Relaxed structures: C2/c Pd5B2(100) on P-3m1 Ge2Sb2Te5(0001)

4 cells of Pd5B2(100) on 7 of Ge2Sb2Te5(0001), with [02-1] along [5-4-10]; the film is strained by +2.5% and −2.0% in the plane and +0.3% along its normal. The learned potential PET-MAD placed the film on the substrate, for up to three pairs of terminations. DFT then relaxed up to 6 Å on each side of the interface, with the rest of the substrate held and the rest of the film rigid, and the same atoms of each slab alone.

The interface (32 B, 28 Ge, 80 Pd, 28 Sb and 70 Te atoms), relaxed in r2SCAN+rVV10:
238
Lattice="-2.1216 11.0243 0 -8.4865 -7.3495 0 0 0 60.48" pbc="T T F"
Te -8.483 -2.448 7.594
Te -4.24 -2.448 7.594
Te -6.362 1.227 7.594
Te -2.118 1.227 7.594
Te -8.483 4.902 7.594
Te -4.24 4.902 7.594
Te -2.118 8.577 7.594
Sb -8.481 -7.346 9.3
Sb -6.359 -3.671 9.3
Sb -8.481 0.004 9.3
Sb -4.238 0.004 9.3
Sb -6.359 3.679 9.3
Sb -2.116 3.679 9.3
Sb -4.238 7.353 9.3
Te -8.485 -4.897 11.316
Te -6.363 -1.223 11.316
Te -2.12 -1.223 11.316
Te -8.485 2.452 11.316
Te -4.241 2.452 11.316
Te -6.363 6.127 11.316
Te -2.12 6.127 11.316
Ge -8.486 -2.45 12.976
Ge -4.243 -2.45 12.976
Ge -6.365 1.225 12.976
Ge -2.122 1.225 12.976
Ge -8.486 4.9 12.976
Ge -4.243 4.9 12.976
Ge -2.122 8.575 12.976
Te -6.365 -3.675 14.695
Te -8.486 0 14.695
Te -4.243 0 14.695
Te 0 0 14.695
Te -6.365 3.675 14.695
Te -2.122 3.675 14.695
Te -4.243 7.349 14.695
Ge -8.486 -4.9 16.413
Ge -6.365 -1.225 16.413
Ge -2.122 -1.225 16.413
Ge -8.486 2.45 16.413
Ge -4.243 2.45 16.413
Ge -6.365 6.125 16.413
Ge -2.122 6.125 16.413
Te -8.486 -2.45 18.073
Te -4.243 -2.45 18.073
Te -6.365 1.225 18.073
Te -2.122 1.225 18.073
Te -8.486 4.9 18.073
Te -4.243 4.9 18.073
Te -2.122 8.575 18.073
Sb -6.365 -3.675 20.102
Sb -8.486 0 20.102
Sb -4.243 0 20.102
Sb 0 0 20.102
Sb -6.365 3.675 20.102
Sb -2.122 3.675 20.102
Sb -4.243 7.349 20.102
Te -8.486 -4.9 21.805
Te -6.365 -1.225 21.805
Te -2.122 -1.225 21.805
Te -8.486 2.45 21.805
Te -4.243 2.45 21.805
Te -6.365 6.125 21.805
Te -2.122 6.125 21.805
Te -8.486 -2.45 24.915
Te -4.243 -2.45 24.915
Te -6.365 1.225 24.915
Te -2.122 1.225 24.915
Te -8.486 4.9 24.915
Te -4.243 4.9 24.915
Te -2.122 8.575 24.915
Sb -6.365 -3.675 26.618
Sb -8.486 0 26.618
Sb -4.243 0 26.618
Sb 0 0 26.618
Sb -6.365 3.675 26.618
Sb -2.122 3.675 26.618
Sb -4.243 7.349 26.618
Te -8.486 -4.9 28.647
Te -6.365 -1.225 28.647
Te -2.122 -1.225 28.647
Te -8.486 2.45 28.647
Te -4.243 2.45 28.647
Te -6.365 6.125 28.647
Te -2.122 6.125 28.647
Ge -8.486 -2.45 30.306
Ge -4.243 -2.45 30.306
Ge -6.365 1.225 30.306
Ge -2.122 1.225 30.306
Ge -8.486 4.9 30.306
Ge -4.243 4.9 30.306
Ge -2.122 8.575 30.306
Te -6.365 -3.675 32.025
Te -8.486 0 32.025
Te -4.243 0 32.025
Te 0 0 32.025
Te -6.365 3.675 32.025
Te -2.122 3.675 32.025
Te -4.243 7.349 32.025
Ge -8.486 -4.9 33.744
Ge -6.365 -1.225 33.744
Ge -2.122 -1.225 33.744
Ge -8.486 2.45 33.744
Ge -4.243 2.45 33.744
Ge -6.365 6.125 33.744
Ge -2.122 6.125 33.744
Te -8.458 -2.434 35.446
Te -4.209 -2.429 35.373
Te -6.351 1.232 35.414
Te -2.101 1.248 35.378
Te -8.454 4.892 35.422
Te -4.275 4.911 35.371
Te -2.123 8.55 35.41
Sb -6.281 -3.757 37.387
Sb -8.521 -0.047 37.384
Sb -4.285 0.031 37.35
Sb -10.561 3.596 37.449
Sb -2.222 3.675 37.376
Sb -6.423 3.71 37.463
Sb -4.287 7.331 37.52
Te -8.491 -4.861 38.968
Te -6.283 -1.25 39.093
Te -2.168 -1.24 39.157
Te -8.479 2.532 39.244
Te -4.213 2.481 39.227
Te -2.091 6.161 39.159
Te -6.347 6.02 39.399
Pd -4.281 -2.038 41.339
Pd -5.009 4.343 41.329
Pd -7.974 4.346 41.362
Pd -8.234 -4.809 41.529
Pd -9.631 -0.26 41.495
Pd -6.622 -0.197 41.487
Pd -2.73 2.498 41.494
Pd -3.445 8.999 41.522
B -6.225 -4.73 42.058
B -8.078 -1.572 42.059
B -4.599 -0.119 42.08
B -1.191 1.164 42.065
B -9.902 1.715 42.058
B -6.475 3.044 42.064
B -3.011 4.475 42.061
B -4.922 7.668 42.065
Pd -6.664 -2.869 42.841
Pd -10.365 3.568 42.841
Pd -3.547 6.304 42.827
Pd -6.423 6.479 42.794
Pd -2.712 0.049 42.883
Pd -5.119 1.717 42.888
Pd -8.002 1.897 42.859
Pd -1.115 4.636 42.863
Pd -6.667 -5.481 43.978
Pd -5.083 -0.891 43.987
Pd -7.978 -0.662 43.978
Pd -1.085 2.083 43.989
Pd -3.494 3.715 43.984
Pd -6.373 3.956 43.965
Pd -1.909 8.295 43.979
Pd -4.803 8.512 43.993
B -8.263 -6.344 45.306
B -6.676 -1.756 45.296
B -3.381 -0.836 45.313
B -8.692 0.997 45.3
B -5.082 2.839 45.282
B -1.794 3.754 45.309
B -7.098 5.593 45.314
B -3.491 7.429 45.305
Pd -5.167 -3.352 45.383
Pd -8.111 -3.277 45.394
Pd -1.211 -0.524 45.389
Pd -3.575 1.248 45.394
Pd -6.525 1.323 45.411
Pd -8.88 3.081 45.386
Pd -1.984 5.839 45.377
Pd -4.931 5.913 45.397
Pd -6.773 -5.469 46.658
Pd -5.182 -0.876 46.658
Pd -8.069 -0.62 46.661
Pd -1.173 2.136 46.661
Pd -3.591 3.718 46.658
Pd -6.478 3.974 46.661
Pd -1.999 8.311 46.658
Pd -4.886 8.567 46.661
Pd -6.682 -2.823 47.885
Pd -2.725 0.015 47.886
Pd -5.091 1.771 47.885
Pd -8.03 1.852 47.886
Pd -10.395 3.608 47.885
Pd -1.134 4.608 47.886
Pd -6.438 6.446 47.886
Pd -3.499 6.364 47.885
B -8.15 -4.333 48.12
B -4.538 -2.486 48.132
B -6.559 0.26 48.12
B -2.947 2.107 48.132
B -8.251 3.944 48.132
B -4.968 4.854 48.12
B -1.356 6.7 48.132
B -3.377 9.447 48.12
Pd -6.846 -5.47 49.357
Pd -2.808 -2.392 49.36
Pd -5.255 -0.877 49.357
Pd -8.112 -0.555 49.36
Pd -1.216 2.201 49.36
Pd -3.664 3.717 49.357
Pd -6.52 4.038 49.36
Pd -2.072 8.31 49.357
Pd -5.196 -3.485 50.282
Pd -8.046 -3.134 50.285
Pd -1.15 -0.378 50.285
Pd -3.605 1.109 50.282
Pd -6.454 1.459 50.285
Pd -8.909 2.946 50.282
Pd -2.014 5.702 50.282
Pd -4.863 6.053 50.285
B -6.789 -4.201 51.659
B -8.856 -1.592 51.663
B -5.198 0.393 51.659
B -1.961 1.164 51.663
B -7.265 3.001 51.663
B -3.607 4.986 51.659
B -5.673 7.595 51.663
B -2.016 9.58 51.659
Pd -8.231 -5.736 51.794
Pd -3.736 -1.33 51.792
Pd -6.64 -1.142 51.794
Pd -9.04 0.507 51.792
Pd -2.145 3.263 51.792
Pd -5.048 3.451 51.794
Pd -7.449 5.1 51.792
Pd -3.457 8.044 51.794
Pd -5.343 -3.386 52.938
Pd -8.222 -3.129 52.939
Pd -1.327 -0.373 52.939
Pd -3.752 1.208 52.938
Pd -6.631 1.465 52.939
Pd -9.056 3.045 52.938
Pd -2.161 5.801 52.938
Pd -5.04 6.058 52.939

The strained slab of C2/c Pd5B2(100) alone (32 B and 80 Pd atoms), relaxed in r2SCAN+rVV10:
112
Lattice="-2.1216 11.0243 0 -8.4865 -7.3495 0 0 0 25.6" pbc="T T F"
Pd -8.196 -4.779 7.127
Pd -4.297 -2.098 7.127
Pd -9.601 -0.26 7.127
Pd -6.605 -0.185 7.127
Pd -2.706 2.496 7.127
Pd -8.01 4.333 7.127
Pd -5.014 4.408 7.127
Pd -3.422 9.002 7.127
B -6.143 -4.698 7.543
B -8.038 -1.592 7.545
B -4.551 -0.105 7.543
B -1.143 1.164 7.545
B -9.856 1.733 7.543
B -6.447 3.001 7.545
B -2.96 4.489 7.543
B -4.856 7.594 7.545
Pd -6.638 -2.861 8.376
Pd -2.668 0.025 8.376
Pd -5.047 1.732 8.376
Pd -7.972 1.863 8.376
Pd -10.351 3.57 8.376
Pd -1.077 4.619 8.376
Pd -3.456 6.326 8.376
Pd -6.381 6.456 8.376
Pd -6.663 -5.434 9.54
Pd -5.072 -0.841 9.54
Pd -7.99 -0.693 9.542
Pd -1.095 2.063 9.542
Pd -3.481 3.753 9.54
Pd -6.399 3.9 9.542
Pd -1.89 8.346 9.54
Pd -4.808 8.493 9.542
B -3.372 -0.833 10.847
B -8.676 1.004 10.847
B -1.781 3.76 10.847
B -7.085 5.598 10.847
B -8.25 -6.342 10.852
Pd -8.102 -3.277 10.931
Pd -5.151 -3.334 10.928
B -6.659 -1.748 10.852
Pd -1.206 -0.521 10.931
Pd -6.51 1.317 10.931
Pd -3.56 1.26 10.928
B -5.068 2.845 10.852
Pd -8.864 3.097 10.928
Pd -4.919 5.91 10.931
Pd -1.968 5.853 10.928
B -3.477 7.438 10.852
Pd -6.762 -5.457 12.213
Pd -5.171 -0.864 12.213
Pd -8.058 -0.608 12.216
Pd -1.162 2.149 12.216
Pd -3.58 3.73 12.213
Pd -6.466 3.986 12.216
Pd -1.988 8.323 12.213
Pd -4.875 8.579 12.216
Pd -6.671 -2.811 13.44
Pd -2.714 0.027 13.441
Pd -5.08 1.783 13.44
Pd -8.018 1.865 13.441
Pd -10.384 3.62 13.44
Pd -1.123 4.621 13.441
Pd -3.488 6.376 13.44
Pd -6.427 6.458 13.441
B -8.139 -4.321 13.675
B -4.527 -2.474 13.687
B -6.548 0.273 13.675
B -2.936 2.119 13.687
B -8.24 3.957 13.687
B -4.957 4.866 13.675
B -1.345 6.713 13.687
B -3.365 9.46 13.675
Pd -6.835 -5.458 14.912
Pd -2.796 -2.38 14.915
Pd -5.244 -0.864 14.912
Pd -8.101 -0.543 14.915
Pd -1.205 2.213 14.915
Pd -3.653 3.729 14.912
Pd -6.509 4.051 14.915
Pd -2.061 8.322 14.912
Pd -5.185 -3.472 15.837
Pd -8.034 -3.122 15.84
Pd -1.139 -0.366 15.84
Pd -3.594 1.121 15.837
Pd -6.443 1.471 15.84
Pd -8.898 2.959 15.837
Pd -2.002 5.715 15.837
Pd -4.852 6.065 15.84
B -6.778 -4.188 17.214
B -8.845 -1.58 17.218
B -5.187 0.405 17.214
B -1.95 1.176 17.218
B -7.254 3.013 17.218
B -3.596 4.999 17.214
B -5.662 7.607 17.218
B -2.005 9.592 17.214
Pd -8.22 -5.724 17.349
Pd -3.725 -1.318 17.347
Pd -6.628 -1.13 17.349
Pd -9.029 0.519 17.347
Pd -2.133 3.275 17.347
Pd -5.037 3.463 17.349
Pd -7.438 5.113 17.347
Pd -3.446 8.057 17.349
Pd -5.332 -3.374 18.493
Pd -8.211 -3.116 18.494
Pd -1.316 -0.36 18.494
Pd -3.741 1.22 18.493
Pd -6.62 1.477 18.494
Pd -9.045 3.057 18.493
Pd -2.15 5.813 18.493
Pd -5.029 6.071 18.494
